Relaxed structures from a DFT study of these cases:
- RuO4 adsorbed on a full inhibitor layer of butanoic acid (bound by nPrCOOH + OH* → C4H7O2* + H2O; 3.4 per nm²) on amorphous SiO2 with 4.1 OH per nm²
- the reaction [C4H6O2]H* + RuO4 → [C4H6O2]ORuO2(OH)* at a full inhibitor layer of butanoic acid (bound by nPrCOOH + OH* → C4H7O2* + H2O; 3.4 per nm²) on amorphous SiO2 with 4.1 OH per nm²
- the reaction O-H* + RuO4 → O-RuO3(OH)* at a full inhibitor layer of butanoic acid (bound by nPrCOOH + OH* → C4H7O2* + H2O; 3.4 per nm²) on amorphous SiO2 with 4.1 OH per nm²
- RuO4 adsorbed on a full inhibitor layer of butanoic acid (bound by nPrCOOH + OH* → C4H7O2* + H2O; 3.4 per nm²), less one molecule per cell, on amorphous SiO2 with 4.1 OH per nm²
- the reaction [C4H6O2]H* + RuO4 → [C4H6O2]ORuO2(OH)* at a full inhibitor layer of butanoic acid (bound by nPrCOOH + OH* → C4H7O2* + H2O; 3.4 per nm²), less one molecule per cell, on amorphous SiO2 with 4.1 OH per nm²
- the reaction O-H* + RuO4 → O-RuO3(OH)* at a full inhibitor layer of butanoic acid (bound by nPrCOOH + OH* → C4H7O2* + H2O; 3.4 per nm²), less one molecule per cell, on amorphous SiO2 with 4.1 OH per nm²

They can include metastable forms and reference structures, such as a clean host or a free molecule. Learned potentials proposed many of the starting structures, and made any amorphous part.

A slab (C16H36O68RuSi29), relaxed in r2SCAN+rVV10 with the first 34 atoms held:
150
Lattice="12.0481 0 0 -0.1842 12.0409 0 0 0 27.5" pbc="T T F"
H 6.495 8.504 6
H 1.397 2.37 6.221
H 5.891 4.253 6.189
H 11.44 11.547 6.235
O 0.269 11.591 6.618
O 0.771 2.226 6.933
O 8.161 3.645 7.092
H 10.633 4.226 7.212
Si 6.606 3.958 7.436
Si 6.571 8.685 7.449
Si 0.771 0.764 7.654
O 7.192 10.182 7.743
H 2.94 4.14 7.884
Si 9.444 3.98 8.027
O 5.941 2.668 8.148
O 7.549 7.546 8.092
O 5.076 8.57 8.086
O 2.237 0.405 8.21
O 6.488 5.182 8.481
O 9.145 0.083 8.704
O 11.695 0.874 8.784
O 9.067 5.368 8.81
O 3.884 10.753 8.875
O 9.703 2.679 8.951
Si 7.654 6.183 8.968
Si 7.948 10.878 9
Si 3.326 0.06 9.347
Si 10.2 1.178 9.301
Si 4.285 9.267 9.312
O 8.806 9.659 9.647
O 2.968 8.441 9.835
O 6.863 11.426 10.101
O 5.329 9.28 10.562
O 2.308 11.819 10.685
Si 3.005 4.296 9.33
O 3.018 5.894 9.453
O 4.472 1.161 9.657
Si 5.358 2.515 9.661
O 4.368 3.738 9.99
O 1.784 3.621 10.16
O 7.316 6.458 10.517
Si 2.864 7.02 10.566
O 6.536 2.632 10.775
O 10.335 1.099 10.909
Si 9.201 9.486 11.212
O 1.414 6.792 11.271
O 10.684 10.026 11.47
O 11.725 3.268 11.582
O 4.145 7.022 11.574
Si 1.294 3.314 11.677
O 9.029 7.972 11.728
Si 7.105 11.486 11.716
O 9.032 3.176 11.771
Si 10.437 2.362 11.933
Si 4.994 8.384 11.916
Si 7.583 2.46 12
Si 7.698 7.073 11.952
Si 2.002 0.297 12.133
O 7.908 0.878 12.084
O 8.187 10.369 12.091
O 1.973 1.931 12.205
O 0.313 11.827 12.333
O 6.427 7.929 12.518
O 1.683 4.582 12.655
Si 1.169 6.126 12.728
Si 11.392 10.64 12.784
O 5.882 11.248 12.752
O 4.004 9.221 12.877
O 8.087 5.911 12.995
O 2.769 11.598 13.212
O 11.692 6.159 13.323
O 10.689 1.839 13.439
O 0.19 9.375 13.351
O 7.048 2.872 13.466
O 1.908 7.195 13.72
O 10.31 11.277 13.832
Si 3.372 10.279 13.928
Si 1.14 8.511 14.322
Si 5.891 11.389 14.394
Si 10.164 0.712 14.459
Si 8.488 5.74 14.542
O 6.106 0.885 14.792
Si 7.275 2.001 14.847
O 8.976 4.238 14.838
O 8.664 1.114 14.862
Si 11.29 6.488 14.867
O 2.278 9.504 14.852
O 4.527 10.735 14.937
O 9.713 6.742 14.975
H 4.685 6.927 15.014
O 7.166 10.493 14.971
O 1.033 0.648 15.188
H 3.166 4.918 15.201
O 7.138 6.279 15.327
H 4.851 4.463 15.444
O 0.077 7.821 15.389
H 9.518 4.123 15.663
O 11.873 5.263 15.777
O 10.961 0.68 15.925
C 4.028 5.052 15.857
C 0.213 0.353 16.016
C 4.395 6.524 15.988
O 6.98 2.79 16.204
H 3.533 7.101 16.327
H 8.142 8.526 16.334
C 7.237 10.424 16.334
H 7.468 3.56 16.519
H 9.264 9.841 16.458
C 6.796 6.05 16.615
O -0.025 10.231 16.742
H 3.785 4.623 16.833
C 8.294 9.488 16.832
H 2.408 11.339 16.75
C 11.536 4.568 16.886
O 10.469 4.009 16.988
C 5.531 6.759 16.991
H 5.757 7.831 17.039
O 6.482 11.055 17.029
C 0.346 11.525 17.243
O 7.461 5.34 17.333
H 2.227 1.702 17.385
H 1.433 4.026 17.418
O 1.78 8.082 17.546
Ru 0.172 8.575 17.648
C 1.811 11.6 17.625
O 10.811 7.653 17.738
C 0.582 4.527 17.897
H 5.255 6.431 17.994
C 2.387 0.935 18.146
H 0.927 5.555 18.054
H 11.732 11.839 18.063
H 3.444 0.953 18.409
C 8.278 9.373 18.351
H 2.009 10.839 18.386
H 8.821 8.473 18.64
H 7.245 9.252 18.686
H 9.918 10.735 18.681
H 8.333 11.498 18.792
H 1.812 1.203 19.036
H 11.966 2.817 19.003
C 8.89 10.592 19.028
C 0.196 3.855 19.203
O 0.178 9.266 19.397
H -0.055 10.204 19.38
H 11.348 4.336 19.601
H 2.24 3.462 19.825
H 8.915 10.475 20.113
C 1.331 3.925 20.215
H 1.569 4.962 20.462
H 1.066 3.415 21.141

A slab (C16H36O68RuSi29), relaxed in r2SCAN+rVV10 with the first 34 atoms held:
150
Lattice="12.0481 0 0 -0.1842 12.0409 0 0 0 27.5" pbc="T T F"
H 6.495 8.504 6
H 1.397 2.37 6.221
H 5.891 4.253 6.189
H 11.44 11.547 6.235
O 0.269 11.591 6.618
O 0.771 2.226 6.933
O 8.161 3.645 7.092
H 10.633 4.226 7.212
Si 6.606 3.958 7.436
Si 6.571 8.685 7.449
Si 0.771 0.764 7.654
O 7.192 10.182 7.743
H 2.94 4.14 7.884
Si 9.444 3.98 8.027
O 5.941 2.668 8.148
O 7.549 7.546 8.092
O 5.076 8.57 8.086
O 2.237 0.405 8.21
O 6.488 5.182 8.481
O 9.145 0.083 8.704
O 11.695 0.874 8.784
O 9.067 5.368 8.81
O 3.884 10.753 8.875
O 9.703 2.679 8.951
Si 7.654 6.183 8.968
Si 7.948 10.878 9
Si 3.326 0.06 9.347
Si 10.2 1.178 9.301
Si 4.285 9.267 9.312
O 8.806 9.659 9.647
O 2.968 8.441 9.835
O 6.863 11.426 10.101
O 5.329 9.28 10.562
O 2.308 11.819 10.685
Si 3.004 4.297 9.33
O 3.014 5.894 9.456
O 4.472 1.161 9.657
Si 5.358 2.515 9.661
O 4.368 3.739 9.989
O 1.784 3.62 10.16
O 7.317 6.459 10.517
Si 2.862 7.021 10.569
O 6.536 2.632 10.775
O 10.337 1.099 10.909
Si 9.202 9.487 11.211
O 1.414 6.794 11.278
O 10.685 10.029 11.468
O 11.726 3.269 11.584
O 4.145 7.023 11.574
Si 1.295 3.314 11.677
O 9.031 7.973 11.727
Si 7.105 11.486 11.716
O 9.032 3.176 11.77
Si 10.438 2.362 11.933
Si 4.995 8.383 11.916
Si 7.585 2.46 11.998
Si 7.7 7.074 11.951
Si 2.004 0.298 12.134
O 7.911 0.878 12.081
O 8.187 10.369 12.091
O 1.974 1.931 12.205
O 0.316 11.827 12.335
O 6.429 7.929 12.518
O 1.686 4.582 12.656
Si 1.171 6.125 12.735
Si 11.395 10.638 12.782
O 5.883 11.251 12.753
O 4.006 9.222 12.877
O 8.092 5.913 12.993
O 2.773 11.6 13.212
O 11.696 6.151 13.338
O 0.194 9.372 13.345
O 10.691 1.837 13.438
O 7.048 2.869 13.466
O 1.91 7.194 13.727
O 10.314 11.274 13.832
Si 3.375 10.281 13.927
Si 1.141 8.512 14.323
Si 5.892 11.39 14.396
Si 10.169 0.709 14.459
Si 8.496 5.727 14.537
O 6.109 0.886 14.796
Si 7.281 1.999 14.847
O 8.994 4.225 14.812
O 8.668 1.11 14.861
Si 11.293 6.49 14.88
O 2.278 9.508 14.85
O 4.528 10.737 14.938
O 9.714 6.732 14.985
H 4.7 6.921 15.043
O 7.165 10.491 14.971
O 1.04 0.681 15.184
H 3.183 4.908 15.189
O 7.14 6.245 15.327
H 4.867 4.447 15.424
O 0.074 7.83 15.389
H 9.544 4.098 15.631
C 4.045 5.028 15.848
O 11.886 5.283 15.809
O 10.968 0.678 15.923
C 0.225 0.371 16.011
C 4.413 6.497 16.009
O 6.993 2.794 16.203
H 8.116 8.513 16.346
C 7.238 10.422 16.334
H 3.551 7.067 16.361
H 9.259 9.813 16.442
H 7.502 3.547 16.523
C 6.823 6.023 16.623
O -0.009 10.247 16.737
H 2.425 11.362 16.708
H 3.8 4.579 16.815
C 8.288 9.479 16.831
O 10.485 3.956 16.945
C 11.538 4.547 16.887
C 5.55 6.711 17.014
O 6.487 11.059 17.029
H 5.771 7.782 17.091
C 0.371 11.54 17.233
O 7.517 5.337 17.337
H 2.236 1.718 17.399
H 1.449 4.093 17.455
O 1.787 8.084 17.537
Ru 0.185 8.595 17.649
C 1.841 11.609 17.596
O 10.82 7.679 17.751
C 0.553 4.51 17.93
H 5.279 6.357 18.01
C 2.428 0.933 18.134
H 11.768 11.855 18.062
H 0.824 5.548 18.159
H 2.05 10.835 18.34
H 3.495 0.951 18.356
C 8.287 9.382 18.352
H 8.818 8.478 18.647
H 9.952 10.719 18.643
H 7.255 9.284 18.699
H 8.382 11.513 18.759
H -0.038 2.702 18.912
C 8.926 10.6 19.004
H 1.888 1.176 19.052
C 0.167 3.741 19.181
O 0.21 9.294 19.394
H -0.019 10.233 19.374
H 11.277 4.142 19.573
H 2.213 3.451 19.85
H 8.96 10.501 20.09
C 1.261 3.821 20.236
H 1.415 4.852 20.56
H 1.005 3.231 21.117
